Relaxed surfaces of Gd3Sb5O12 (I-43m)

Miller indices refer to the conventional cell with roughly a = 10.8 Å. A slab's termination, or an adsorbate's site, needn't be the most stable one. Unless it was free, the lattice is the bulk crystal's, which may come from another functional.

A (211) slab (18 Gd, 72 O and 30 Sb atoms, net moment 42 μB), relaxed in r2SCAN with the first 40 atoms held:
120
Lattice="9.427 0 0 0 15.3943 0 0 0 27.7076" pbc="T T F"
Gd 4.714 5.773 12.134
Gd 4.714 9.621 12.134
Sb 4.514 2.168 12.275
O 2.558 2.275 12.336
O 2.558 13.12 12.336
Sb 4.514 13.226 12.275
O 2.48 5.422 12.391
O 2.48 9.972 12.391
O 7.308 5.56 12.47
O 7.308 9.835 12.47
O 0.722 0 12.786
O 5.7 7.697 12.84
Sb 7.657 7.697 12.963
O 5.051 3.801 13.218
Sb 7.818 3.756 13.192
O 5.051 11.593 13.218
Sb 7.818 11.638 13.192
O 0.374 4.033 13.351
O 0.374 11.362 13.351
Sb 8.055 0 13.527
Sb 1.77 5.529 14.215
Sb 1.77 9.865 14.215
O 4.165 1.527 14.373
Gd 1.571 1.924 14.356
Gd 1.571 13.47 14.356
O 4.165 13.867 14.373
O 8.765 1.527 14.531
O 8.765 13.868 14.531
O 3.865 6.17 14.585
O 3.865 9.224 14.585
O 2.48 3.896 15.035
O 2.48 11.498 15.035
O 7.308 4.033 15.114
O 7.308 11.362 15.114
O 6.659 0 15.254
O 1.908 0 15.522
Gd 4.714 3.849 15.467
Sb 4.827 7.697 15.467
Gd 4.714 11.546 15.467
Sb 4.676 0 15.574
O 2.328 0.001 7.155
Sb 4.273 0 7.515
O 8.938 5.502 7.917
O 8.938 9.893 7.917
Gd 1.364 1.914 8.035
O 8.685 1.984 8.023
O 8.686 13.41 8.023
Gd 1.365 13.481 8.035
Sb 1.354 5.795 8.067
Sb 1.354 9.6 8.067
O 3.984 1.65 8.601
O 1.926 3.963 8.627
O 6.943 7.697 8.627
O 1.925 11.432 8.627
O 3.983 13.744 8.6
Sb 4.631 3.687 8.826
Sb 4.631 11.707 8.826
Sb 5.021 7.697 8.982
O 6.522 3.481 9.263
O 6.522 11.914 9.261
Sb 7.913 2.137 9.785
Gd 7.743 5.801 9.776
Gd 7.743 9.593 9.776
Sb 7.913 13.257 9.785
O 5.423 5.98 9.965
O 1.161 6.192 10.039
O 1.16 9.202 10.039
O 5.423 9.415 9.965
O 1.073 1.465 10.138
O 1.073 13.929 10.138
O 8.813 3.743 10.498
O 8.811 11.652 10.501
O 4.021 3.652 10.683
O 4.021 11.743 10.683
Gd 1.556 3.848 11.032
O 3.552 7.697 11.019
Gd 1.555 11.546 11.032
O 8.172 7.697 11.071
Sb 1.931 0 11.191
Sb 1.626 7.698 11.326
Gd 7.842 1.951 16.531
Gd 7.88 13.424 16.555
Sb 7.594 5.594 16.704
Sb 7.611 9.806 16.671
O 0.919 2.125 16.832
O 5.664 5.404 16.816
O 5.675 9.979 16.782
O 5.608 2.296 16.947
O 0.899 13.349 16.866
O 5.63 13.081 16.964
O 3.995 7.701 17.239
Sb 1.436 15.211 17.391
O 8.789 0.026 17.579
O 8.107 3.907 17.564
O 8.114 11.466 17.571
Sb 1.367 3.846 17.767
O 3.41 3.611 17.903
Sb 1.522 11.141 17.94
O 3.47 11.728 17.894
Sb 1.405 7.698 18.395
Sb 4.756 2.33 18.739
Gd 4.662 9.445 18.737
Sb 4.783 13.028 18.749
Gd 4.553 5.914 18.776
O 7.506 6.061 18.896
O 7.366 9.32 18.865
O 2.375 9.42 18.902
O 7.267 1.594 19.215
O 7.356 13.766 19.216
O 2.494 6.372 19.254
O 0.607 3.317 19.483
Sb 8.35 0.016 19.574
O 5.603 3.88 19.567
O 5.626 11.484 19.586
O 0.696 11.784 19.563
Gd 7.909 3.854 19.692
Gd 7.94 11.491 19.688
O 5.411 7.671 19.77
O 0.116 7.874 19.844
Sb 7.549 7.703 20.09

A (100) slab (12 Gd, 48 O and 20 Sb atoms, net moment 28 μB), relaxed in r2SCAN:
80
Lattice="10.8854 0 0 0 10.8854 0 0 0 26.3962" pbc="T T F"
Sb 8.175 2.944 7.834
Sb 2.71 7.942 7.834
Gd 5.443 0 8.033
Sb 5.443 5.443 8.071
O 7.22 1.292 8.167
O 3.665 9.594 8.167
O 6.853 3.982 8.884
O 4.032 6.904 8.884
O 4.281 4.319 9.161
O 6.605 6.566 9.161
O 4.313 1.213 9.379
O 9.252 3.141 9.41
O 1.633 7.744 9.41
O 6.572 9.673 9.379
O 1.133 4.172 9.503
O 9.753 6.713 9.503
Sb 3.029 0.27 10.544
Gd 5.412 2.909 10.524
Gd 2.615 5.399 10.463
Gd 8.27 5.486 10.463
Gd 5.474 7.977 10.524
Sb 7.856 10.615 10.544
Sb 0.084 3.012 10.59
Sb 10.801 7.874 10.59
O 6.62 1.026 11.3
O 4.265 9.859 11.3
O 9.853 4.278 11.652
O 1.032 6.607 11.652
O 4.296 4.391 11.804
O 6.589 6.494 11.804
O 3.624 1.599 11.98
O 7.261 9.286 11.98
O 1.556 3.837 12.218
O 6.887 3.873 12.239
O 3.998 7.012 12.239
O 9.33 7.048 12.218
Sb 8.239 2.575 12.986
Sb 5.443 5.443 12.98
Sb 2.646 8.31 12.986
Gd 5.443 0 13.149
Gd 0 5.443 13.248
Sb 0 0 13.416
Sb 2.797 2.868 13.41
Sb 8.089 8.018 13.41
O 1.445 1.57 14.157
O 6.999 1.606 14.178
O 3.887 9.28 14.178
O 9.441 9.316 14.157
O 9.067 3.844 14.416
O 1.818 7.042 14.416
O 9.739 1.052 14.592
O 1.147 9.834 14.592
O 4.411 1.164 14.744
O 6.475 9.721 14.744
O 1.177 4.417 15.096
O 9.708 6.469 15.096
Sb 5.527 2.431 15.806
Sb 5.358 8.454 15.806
Gd 8.058 0.044 15.933
Gd 10.855 2.534 15.872
Sb 8.472 5.172 15.852
Sb 2.413 5.713 15.852
Gd 0.031 8.351 15.872
Gd 2.828 10.842 15.933
O 6.575 1.27 16.893
O 4.31 9.615 16.893
O 3.81 2.302 16.986
O 9.756 4.23 17.017
O 1.13 6.655 17.017
O 7.076 8.584 16.986
O 9.723 1.123 17.235
O 1.162 9.762 17.235
O 1.411 1.461 17.512
O 9.475 9.424 17.512
O 1.777 4.151 18.229
O 9.108 6.734 18.229
Sb 0 0 18.325
Gd 0 5.443 18.363
Sb 2.733 2.499 18.562
Sb 8.153 8.387 18.562

A (211) slab (18 Gd, 72 O and 30 Sb atoms, net moment 42 μB), relaxed in r2SCAN with the first 55 atoms held:
120
Lattice="9.427 0 0 0 15.3943 0 0 0 29.4001" pbc="T T F"
Gd 1.571 1.924 11.993
Gd 1.571 13.47 11.993
Sb 1.372 5.529 12.134
Sb 1.372 9.865 12.134
O 8.843 5.422 12.195
O 8.843 9.972 12.195
O 4.165 2.138 12.329
O 8.765 2.275 12.25
O 8.765 13.12 12.25
O 4.165 13.257 12.329
O 7.007 7.697 12.645
O 2.558 0 12.699
Sb 4.514 0 12.822
O 1.908 3.896 13.077
Sb 4.676 3.941 13.051
O 1.908 11.498 13.077
Sb 4.676 11.453 13.051
O 6.659 3.664 13.21
O 6.659 11.73 13.21
Sb 4.913 7.697 13.386
Sb 8.055 2.168 14.074
Sb 8.055 13.226 14.074
Gd 7.856 5.773 14.215
O 1.023 6.17 14.232
O 1.023 9.224 14.232
Gd 7.856 9.621 14.215
O 0.722 1.527 14.444
O 5.623 6.171 14.39
O 5.623 9.224 14.39
O 0.722 13.867 14.444
O 8.765 3.801 14.894
O 8.765 11.593 14.894
O 4.165 3.664 14.973
O 4.165 11.73 14.973
O 3.516 7.697 15.113
Sb 1.684 0 15.326
Gd 1.571 3.849 15.326
Gd 1.571 11.546 15.326
Sb 1.533 7.697 15.433
O 8.193 7.697 15.381
Gd 4.714 5.773 16.437
Gd 4.714 9.621 16.437
Sb 4.514 2.168 16.578
O 2.558 2.275 16.639
O 2.558 13.12 16.639
Sb 4.514 13.226 16.578
O 2.48 5.422 16.694
O 2.48 9.972 16.694
O 7.308 5.56 16.773
O 7.308 9.835 16.773
O 0.722 0 17.089
O 5.7 7.697 17.143
Sb 7.657 7.697 17.266
Sb 7.818 3.756 17.495
Sb 7.818 11.638 17.495
O 5.863 2.324 7.821
O 5.865 13.068 7.823
Sb 7.711 1.906 7.91
Sb 7.711 13.492 7.911
O 3.579 -0.001 8.668
O 8.614 3.473 8.655
O 8.62 11.927 8.656
Sb 1.641 0 8.793
Sb 1.582 3.697 8.757
Sb 1.579 11.697 8.757
O 3.523 4.113 9.237
O 3.522 11.284 9.242
O 2.066 1.909 9.592
Gd 4.672 1.889 9.607
O 2.062 13.486 9.591
Gd 4.671 13.505 9.606
O 7.367 1.431 9.866
O 7.368 13.965 9.865
Sb 4.755 5.411 10.238
O 6.728 6.123 10.182
O 6.729 9.272 10.182
Sb 4.755 9.985 10.238
O 5.717 3.757 10.48
O 5.719 11.638 10.481
O 0.963 4.115 10.56
O 0.962 11.279 10.56
O 0.495 0.001 10.695
Gd 7.919 3.867 10.824
Sb 7.772 7.698 10.83
Gd 7.92 11.527 10.825
O 5.06 0 10.935
Sb 7.903 0.001 11.139
O 5.09 3.829 17.412
O 5.089 11.565 17.413
Sb 8.04 0.001 17.591
O 0.386 4.115 17.647
O 0.385 11.28 17.648
O 8.703 1.572 18.548
Sb 1.711 5.4 18.538
Sb 1.711 9.994 18.538
O 8.701 13.823 18.547
O 4.287 1.568 18.598
O 4.285 13.826 18.598
Gd 1.562 1.876 18.827
Gd 1.561 13.518 18.827
O 4.191 6.157 18.875
O 4.191 9.238 18.875
O 7.224 3.969 19.34
Sb 5.213 7.697 19.334
O 7.223 11.427 19.341
O 6.731 0.001 19.35
O 2.586 3.9 19.354
O 2.587 11.494 19.353
Gd 4.887 3.625 19.674
Gd 4.887 11.769 19.674
O 2.134 -0.001 19.829
Sb 4.777 15.391 19.954
Gd 7.787 1.85 20.625
Gd 7.787 13.547 20.623
O 0.644 1.907 20.898
O 0.642 13.487 20.897
O 5.648 2.209 21.003
O 5.643 13.195 20.996
Sb 1.014 0 21.661
O 8.391 0 21.73

A (111) slab (24 Gd, 96 O and 40 Sb atoms, net moment 56 μB), relaxed in r2SCAN with the first 68 atoms held:
160
Lattice="15.3943 0 0 7.6972 13.3319 0 0 0 26.9909" pbc="T T F"
O 6.17 3.562 11.181
O 9.224 3.562 11.181
O 7.697 6.207 11.181
O 13.867 3.35 11.481
O 16.921 3.35 11.481
O 9.835 10.335 11.481
O 20.954 10.335 11.481
O 11.362 12.979 11.481
O 19.427 12.979 11.481
Sb 2.168 1.252 11.83
Sb 13.226 1.252 11.83
Sb 7.697 10.828 11.83
Gd 5.773 1.111 12.03
Gd 9.621 1.111 12.03
Gd 3.849 4.444 12.03
Gd 11.546 4.444 12.03
Sb 15.394 4.551 11.992
Gd 5.773 7.777 12.03
Gd 9.621 7.777 12.03
Sb 11.638 11.056 11.992
Sb 19.15 11.056 11.992
Sb 7.697 4.444 12.143
Sb 13.226 7.636 12.229
Sb 17.563 7.636 12.229
Sb 15.394 11.392 12.229
O 3.801 2.195 12.367
O 11.593 2.195 12.367
O 7.697 8.943 12.367
O 13.12 5.812 12.939
O 17.669 5.812 12.939
O 11.593 8.456 12.939
O 19.195 8.456 12.939
O 13.868 12.396 12.939
O 16.921 12.396 12.939
O 7.697 1.817 13.016
O 5.422 5.757 13.016
O 9.972 5.757 13.016
O 15.394 4.231 13.975
O 11.362 11.216 13.975
O 19.427 11.216 13.975
O 13.867 8.006 14.323
O 16.921 8.006 14.323
O 15.394 10.651 14.323
O 5.56 1.447 14.624
O 9.835 1.447 14.624
O 4.033 4.091 14.624
O 11.362 4.091 14.624
O 6.17 7.794 14.624
O 9.224 7.794 14.624
Sb 7.697 1.94 14.973
Sb 5.529 5.696 14.973
Sb 9.865 5.696 14.973
Sb 3.756 2.169 15.134
Sb 11.638 2.169 15.134
Sb 7.697 8.995 15.134
Gd 13.47 5.555 15.172
Gd 17.319 5.555 15.172
Gd 11.546 8.888 15.172
Gd 19.243 8.888 15.172
Gd 13.47 12.221 15.172
Gd 17.319 12.221 15.172
Sb 15.394 8.888 15.285
Sb 15.394 2.504 15.371
Sb 9.865 12.08 15.371
Sb 20.923 12.08 15.371
O 7.697 0.055 15.509
O 3.896 6.639 15.509
O 11.498 6.639 15.509
O 3.762 2.171 7.848
O 11.632 2.171 7.848
O 7.697 8.99 7.848
O 15.394 1.831 8.247
O 9.282 12.417 8.247
O 21.506 12.417 8.247
O 13.564 6.09 8.372
O 17.224 6.09 8.372
O 12.071 8.696 8.372
O 18.717 8.696 8.372
O 13.893 11.868 8.371
O 16.896 11.868 8.371
Gd 3.701 0.048 8.829
Gd 11.693 0.048 8.829
Gd 1.893 3.182 8.829
Gd 13.502 3.182 8.829
Sb 11.715 6.762 8.788
Sb 19.074 6.762 8.788
Gd 5.889 10.104 8.828
Gd 9.506 10.104 8.828
Sb 15.394 13.139 8.788
Sb 5.29 3.054 8.917
Sb 10.104 3.054 8.917
Sb 7.697 7.226 8.916
Sb 0 0.001 9.08
O 15.394 4.439 9.206
Sb 15.394 6.361 9.226
Sb 13.21 10.151 9.229
Sb 17.579 10.151 9.229
O 11.544 11.11 9.201
O 19.245 11.11 9.201
O 5.434 1.25 9.765
O 9.96 1.25 9.765
O 3.8 4.08 9.765
O 11.594 4.08 9.765
O 6.063 8.003 9.765
O 9.331 8.003 9.765
O 2.287 1.321 9.919
O 13.107 1.321 9.919
O 7.697 10.692 9.918
O 11.815 6.82 10.776
O 18.973 6.82 10.776
O 15.394 13.02 10.776
O 13.837 3.52 16.055
O 16.952 3.52 16.055
O 9.967 10.223 16.055
O 20.822 10.223 16.055
O 11.524 12.921 16.055
O 19.264 12.921 16.055
O 15.394 6.222 16.178
O 13.086 10.221 16.177
O 17.703 10.221 16.177
O 4.09 2.361 17.071
O 11.304 2.361 17.071
O 7.697 8.609 17.072
O 15.394 1.773 17.343
O 9.233 12.445 17.343
O 21.555 12.445 17.343
O 13.229 5.943 17.688
O 17.56 5.943 17.688
O 11.76 8.486 17.688
O 19.028 8.486 17.688
O 13.926 12.236 17.689
O 16.863 12.236 17.689
Sb 7.697 0.164 17.916
Sb 3.991 6.584 17.916
Sb 11.403 6.584 17.916
Sb 15.394 6.309 18.15
Sb 13.161 10.178 18.15
Sb 17.628 10.178 18.15
Gd 3.747 0.067 18.324
Gd 11.647 0.067 18.324
Gd 1.931 3.212 18.324
Gd 13.463 3.212 18.324
Gd 5.881 10.054 18.324
Gd 9.513 10.054 18.324
Sb 0 0 18.442
Sb 5.409 3.123 18.465
Sb 9.985 3.123 18.465
Sb 7.697 7.086 18.467
O 15.394 4.459 18.745
O 11.559 11.103 18.745
O 19.23 11.103 18.745
O 2.189 1.263 19.085
O 13.206 1.263 19.085
O 7.697 10.807 19.083
O 5.454 1.338 19.177
O 9.941 1.338 19.177
O 3.886 4.054 19.177
O 11.509 4.054 19.177
O 6.129 7.941 19.178
O 9.265 7.941 19.178

A (321) slab (24 Gd, 96 O and 40 Sb atoms, net moment 56 μB), relaxed in r2SCAN with the first 68 atoms held:
160
Lattice="9.427 0 0 -3.1423 23.5152 0 0 0 28.7377" pbc="T T F"
O 7.308 12.985 11.961
O 3.516 18.637 12.009
O 2.48 12.955 12.116
O 4.165 0.986 12.239
O 8.765 1.135 12.188
O 1.023 10.384 12.216
O 5.623 10.533 12.164
O -0.585 22.332 12.199
Sb 1.372 22.309 12.32
O -2.119 15.983 12.538
Gd 7.856 10.498 12.597
Gd 4.714 16.377 12.597
O 8.843 4.237 12.729
Sb 1.372 4.353 12.689
O 2.48 15.953 12.693
O 0.374 14.317 13.115
Sb 4.913 19.943 13.14
O 1.908 2.571 13.306
Sb 4.676 2.62 13.289
O 6.659 2.319 13.394
Sb -1.609 14.257 13.429
O 5.051 14.267 13.378
Sb 1.372 8.611 13.508
O 7.007 6.385 13.601
O -0.585 8.704 13.589
O 5.623 18.184 13.636
O -2.42 20.503 13.624
O 1.023 18.304 13.74
Sb 8.055 0.686 13.959
Gd 1.571 12.178 14.051
Gd -1.571 18.056 14.051
O -0.662 11.785 14.237
O -2.42 23.501 14.202
Sb 4.913 6.245 14.328
O 4.165 11.905 14.341
O 1.908 10.037 14.743
Sb 4.676 9.997 14.709
Gd 7.856 4.199 14.779
Gd 1.571 15.957 14.779
Sb -1.458 21.836 14.779
O 1.023 4.586 14.87
O 6.659 10.239 14.918
O 5.623 4.557 15.026
O 4.165 1.985 15.125
O 8.765 2.135 15.073
O 2.558 13.934 15.109
O 4.165 16.103 15.149
O -0.662 16.252 15.097
Sb 4.514 13.91 15.229
O 1.023 7.585 15.447
Gd 1.571 2.1 15.506
Gd 7.856 7.978 15.506
O 5.623 7.555 15.603
O -0.585 19.354 15.638
Sb 1.372 19.47 15.598
O 3.516 5.919 16.024
Sb -1.372 11.545 16.049
O 1.908 17.688 16.215
Sb 4.676 17.737 16.198
Sb 1.533 5.859 16.338
O 8.193 5.868 16.287
O 6.659 17.435 16.303
Sb 4.514 0.213 16.418
O 2.558 0.306 16.498
O -0.662 9.786 16.545
O 0.722 12.105 16.534
O -2.42 21.502 16.51
O 4.165 9.906 16.649
Sb 7.883 1.315 7.903
O 6.2 2.177 7.86
O 1.046 23.208 7.893
Sb -0.861 22.995 8.094
O 8.94 2.664 8.906
Sb 1.694 3.047 8.98
Gd 1.801 21.021 9.112
O -0.521 21.376 9.081
O 2.476 18.996 9.337
O 4.119 21.323 9.266
Gd 4.899 1.301 9.441
O 3.711 3.557 9.442
O -2.439 18.992 9.381
O 2.339 1.155 9.46
O 7.318 0.703 9.745
O 5.895 11.788 9.823
Gd 4.617 19.02 9.773
Sb 7.645 12.679 9.952
Sb -1.947 17.321 10.333
Sb 5.37 9.795 10.394
O -2.775 22.694 10.417
O -0.872 11.085 10.466
O 1.87 22.764 10.508
Sb 4.794 4.622 10.743
O 6.721 5.437 10.712
O 3.494 10.7 10.746
Sb 1.695 11.411 10.699
O 5.546 17.124 10.67
Sb 4.714 22.49 10.737
O 5.794 2.977 10.849
O 3.959 14.614 10.841
O 1.115 3.231 10.859
Gd -1.607 20.606 10.926
Gd 8.005 2.882 11.031
Sb 2.033 14.783 11.233
O 6.868 8.473 11.414
O 5.58 20.276 11.363
O 1.065 20.365 11.381
Sb 1.535 18.44 11.683
Gd 1.57 0.744 11.793
Sb 7.772 6.76 11.757
Gd 4.757 12.721 11.802
O -1.273 18.492 11.803
Gd 4.694 3.709 16.941
Sb -1.449 15.951 16.883
Sb 4.94 21.396 16.9
Gd 1.677 9.657 17.02
O 0.951 15.095 17.167
O 2.499 3.358 17.266
O 7.332 3.521 17.297
Sb 1.935 13.476 17.28
O 5.082 1.647 17.615
Sb 7.809 1.41 17.686
O 5.593 19.736 17.682
Gd 4.802 7.59 17.757
Gd -1.526 19.352 17.816
O 1.049 19.691 17.756
O 7.239 7.868 17.896
O 0.344 1.861 17.951
O 2.582 7.886 17.993
O -0.572 17.254 18.017
O 4.034 17.256 18.047
Sb 7.868 5.25 18.1
O 5.516 22.819 18.176
O 5.854 5.499 18.342
O 1.077 22.711 18.296
Sb 4.523 11 18.374
Gd 1.686 17.524 18.381
O 2.609 11.031 18.535
Gd -1.541 22.948 18.518
Sb 8.003 9.444 18.652
O 3.574 21.071 18.684
O 0.352 8.797 18.915
Sb 1.702 2.942 19.024
O 5.113 9.348 19.138
O -0.856 20.946 19.296
Sb 1.647 20.933 19.318
O 2.566 1.287 19.515
O 7.163 1.278 19.541
O 4.332 3.477 19.54
Gd 4.654 19.034 19.584
Gd 4.822 0.965 19.727
O 3.777 6.373 19.679
Sb 1.888 7.416 19.774
O -2.508 18.941 19.881
O 2.365 18.946 19.936
Sb 5.092 5.077 20.227
Gd 4.614 22.536 20.28
O -2.554 22.544 20.527
O 2.344 22.577 20.653
Sb -2.136 20.589 21.028
O 5.212 20.566 21.114

A (310) slab (18 Gd, 72 O and 30 Sb atoms, net moment 42 μB), relaxed in r2SCAN with the first 51 atoms held:
120
Lattice="10.8854 0 0 -5.4427 17.2114 0 0 0 26.9226" pbc="T T F"
O -1.079 16.236 11.331
O 6.954 7.403 11.392
O 4.363 16.152 11.373
Sb 2.656 12.007 11.583
Sb 2.376 3.442 11.665
Sb 8.509 3.442 11.665
Sb -2.787 12.089 11.748
O 1.511 16.693 11.939
O -1.079 7.944 11.958
O 4.363 7.859 12
O -3.931 16.364 12.103
O -1.511 10.6 12.184
Sb 5.443 14.739 12.199
O 1.146 2.077 12.348
Gd 0 6.024 12.526
O 3.931 10.765 12.513
Gd 0 14.63 12.526
O 9.113 1.53 12.621
Sb 5.443 6.351 12.635
O 1.079 9.992 12.64
O 6.522 10.035 12.725
O -1.146 4.125 13.031
O 1.772 12.813 13.196
Sb 2.787 0.083 13.345
Gd -2.721 8.606 13.387
Gd 2.721 8.606 13.387
Sb 2.787 17.129 13.428
O 1.772 4.398 13.577
O -1.146 13.086 13.742
O 6.522 7.177 14.048
O 1.079 7.219 14.133
Sb 5.443 10.86 14.138
Gd 0 2.582 14.247
Gd 0 11.187 14.247
O -1.772 15.681 14.152
O 3.931 6.447 14.26
O 1.146 15.134 14.425
Sb 5.443 2.473 14.575
O -1.511 6.611 14.59
O 6.954 0.848 14.67
O 1.511 0.518 14.835
O -1.079 9.267 14.815
O 4.363 9.352 14.773
Sb 8.099 5.122 15.025
Sb -2.376 13.769 15.108
Sb 2.376 13.769 15.108
Sb 2.656 5.205 15.19
O 9.806 0.975 15.442
O 4.363 1.06 15.4
O 6.954 9.809 15.381
O 1.511 9.479 15.546
Sb 4.971 15.877 7.551
O -4.404 14.839 8.249
Sb 2.564 1.592 8.281
O 3.807 14.453 8.335
O -1.225 14.678 8.567
O 1.176 6.421 8.803
O 4.19 17.106 8.9
O 1.369 0.258 8.995
Gd 0.18 4.558 9.215
Gd 5.342 13.018 9.311
Sb -0.239 13.226 9.256
O 1.104 17.106 9.311
O 3.863 0.762 9.391
O 3.627 8.501 9.374
O 1.784 2.939 9.54
O 4.13 11.309 9.824
Gd -2.778 15.633 9.768
Sb 2.766 6.902 9.922
Gd 2.623 15.682 9.913
O 7.064 11.311 10.232
O 9.736 2.917 10.265
Sb 8.55 7.348 10.284
O 1.046 14.093 10.477
Gd -0.124 0.817 10.636
O -1.594 5.594 10.587
Sb 5.47 0.592 10.708
Gd 5.17 9.709 10.657
O -4.268 14.103 10.797
O -1.412 13.232 10.909
O 1.099 4.815 11.115
Sb 0.155 9.409 11.074
O 3.931 13.541 11.281
O 1.49 7.75 11.35
O 4 3.773 15.603
Sb 0.078 7.797 15.656
O 1.204 12.303 15.762
O 9.484 4.023 15.861
Gd 5.351 7.754 15.909
O 6.629 3.144 15.989
Sb 5.44 16.596 16.006
Gd -0.116 16.361 16.059
O -1.639 11.664 16.198
O 1.057 3.109 16.345
O -1.128 14.314 16.508
Sb -2.392 9.881 16.57
O 7.181 5.812 16.802
Gd 2.57 1.417 16.865
Gd 8.108 1.53 16.954
Sb 2.601 10.375 16.973
O 4.148 6.109 17.136
O 3.695 16.448 17.242
O 1.653 14.334 17.304
O 1.007 0.057 17.475
Sb -0.242 3.966 17.529
Gd 0.079 12.707 17.541
Gd 5.297 4.028 17.56
O 6.762 8.395 17.644
O 3.598 8.662 17.686
O 4.126 0 17.824
O 1.273 17.022 17.916
O 1.101 10.788 18.123
O 9.606 2.546 18.199
O 6.467 2.375 18.514
O 3.81 2.631 18.462
Sb 7.408 6.834 18.533
Sb 2.518 15.649 18.51
Sb 3.738 7.015 18.783
Sb 5.041 1.142 19.155
O 5.627 6.379 19.274

A (110) slab (24 Gd, 96 O and 40 Sb atoms, net moment 54 μB), relaxed in r2SCAN with the first 70 atoms held:
160
Lattice="9.427 0 0 -3.1423 17.7758 0 0 0 30.7746" pbc="T T F"
Gd 4.714 3.333 11.936
Gd 7.856 5.555 11.936
Gd -1.571 12.221 11.936
Gd 1.571 14.443 11.936
O 3.865 0.882 12.334
O 5.623 5.38 12.334
O 1.023 5.538 12.334
O 7.007 9.769 12.334
O -0.662 14.268 12.334
O 4.165 14.426 12.334
Sb 4.827 0 13.861
Sb 7.657 2.504 13.861
O 5.7 2.627 13.861
Sb 1.533 4.337 13.861
O 8.193 4.389 13.861
O 3.516 4.657 13.861
Sb 4.913 6.384 13.861
O 7.007 7.125 13.861
Sb -1.458 8.888 13.861
Sb 1.372 11.392 13.861
O -0.585 11.514 13.861
Sb 4.676 13.225 13.861
O 1.908 13.277 13.861
O 6.659 13.545 13.861
Sb -1.372 15.272 13.861
O 0.722 16.013 13.861
O 3.865 0.882 15.387
O 5.623 5.38 15.387
O 1.023 5.538 15.387
O 7.007 9.769 15.387
O -0.662 14.268 15.387
O 4.165 14.426 15.387
Gd 4.714 3.333 15.785
Gd 7.856 5.555 15.785
Gd -1.571 12.221 15.785
Gd 1.571 14.443 15.785
Sb 1.77 1.252 16.029
O 7.308 2.997 15.998
Sb 1.372 7.636 16.029
Sb 4.913 10.14 16.029
O 1.023 11.885 15.998
Sb 4.514 16.524 16.029
O 2.48 3.076 16.135
O -0.585 7.575 16.135
O 5.623 11.964 16.135
O 2.558 16.463 16.135
O 7.308 0.353 17.525
O 0.374 2.116 17.525
O 1.023 9.24 17.525
O 3.516 11.004 17.525
Sb 4.676 6.719 17.617
Sb -1.609 15.607 17.617
Gd 4.714 0 17.709
O 2.48 0.432 17.662
Gd 1.571 4.444 17.709
O 1.908 6.693 17.662
Gd -1.571 8.888 17.709
O 5.623 9.32 17.662
Gd 4.714 13.332 17.709
O 5.051 15.581 17.662
O 5.051 2.249 17.757
Sb 7.818 2.275 17.802
O -0.662 4.876 17.757
O -1.234 11.137 17.757
Sb 1.533 11.163 17.802
O 2.48 13.764 17.757
O 4.165 4.797 17.893
O 6.659 6.56 17.893
O -2.119 13.684 17.893
O 0.374 15.447 17.893
O 8.676 1.054 7.692
O 2.364 9.928 7.817
O 0.944 5.706 7.884
Sb -1.023 5.877 8.155
Sb 1.836 14.776 8.197
Gd 1.269 1.167 8.293
O 2.594 3.049 8.276
O -0.674 7.832 8.332
Gd 4.383 10.036 8.313
O 5.618 12.062 8.306
O 2.451 16.674 8.317
Gd 4.752 16.968 8.307
Sb 4.482 3.523 8.362
Gd 1.653 7.913 8.362
Sb -1.878 12.43 8.38
O -2.277 16.622 8.441
O 4.073 7.735 8.459
O 4.152 4.932 9.737
O 4.954 2.254 9.784
Sb 7.761 2.383 9.823
O -1.413 11.156 9.778
Sb 1.46 11.192 9.805
O -2.179 13.82 9.784
Gd 1.565 4.558 9.873
O -0.657 4.975 9.907
O 6.676 6.759 9.904
O 2.51 13.931 9.86
O 0.356 15.635 9.864
O 2.461 0.46 10.087
O 0.337 2.186 10.126
Gd -1.535 8.839 10.118
O 5.615 9.393 10.097
Gd 4.666 13.314 10.064
O 4.986 15.586 10.071
Sb -1.61 15.831 10.133
Gd 1.588 17.764 10.127
O 7.299 0.425 10.178
O 1.977 6.774 10.244
Sb 4.73 6.935 10.155
O 3.47 11.107 10.171
O 0.978 9.309 10.263
O 2.519 3.126 11.457
O 7.244 3.048 11.645
O 0.96 11.958 11.644
O 5.634 11.988 11.569
O 2.588 16.466 11.612
Sb 1.816 1.34 11.74
O -0.553 7.572 11.652
Sb 4.98 10.153 11.786
Sb 4.534 16.456 11.773
Sb 1.387 7.577 11.911
O 2.496 16.354 19.295
O 2.579 3.158 19.374
Sb 8.124 5.727 19.443
O -0.694 7.548 19.377
O 4.183 7.458 19.4
Sb 1.716 14.603 19.367
O -2.06 16.326 19.395
Sb 4.521 3.058 19.584
Sb -1.63 11.974 19.582
O 5.749 12.183 19.621
Gd 1.583 1.166 19.741
Gd 1.551 7.759 19.743
O 4.106 0.897 19.831
O 2.508 9.822 19.847
Gd 4.778 9.9 19.76
O 7.295 9.899 19.845
Gd 4.685 16.59 19.805
O 8.739 0.874 19.87
O 0.813 5.362 19.856
O 3.92 14.133 19.992
Sb 7.735 2.131 20.988
Sb 1.663 11.115 21.03
O 0.3 2.79 21.23
O 6.668 0.435 21.341
O 0.411 9.571 21.332
O 3.705 11.523 21.331
Sb 4.931 13.096 21.329
Sb 4.502 6.898 21.38
Sb -1.675 15.847 21.354
O 8.286 5.323 21.501
O 5.836 15.686 21.508
O 2.602 7.074 21.565
O 5.167 8.711 21.557
O -1.274 17.705 21.589
Sb 4.627 0.557 21.748
Sb 0.721 4.662 21.717
O 4.493 2.449 21.834
Sb -1.617 9.588 21.787
O -1.881 11.491 21.82
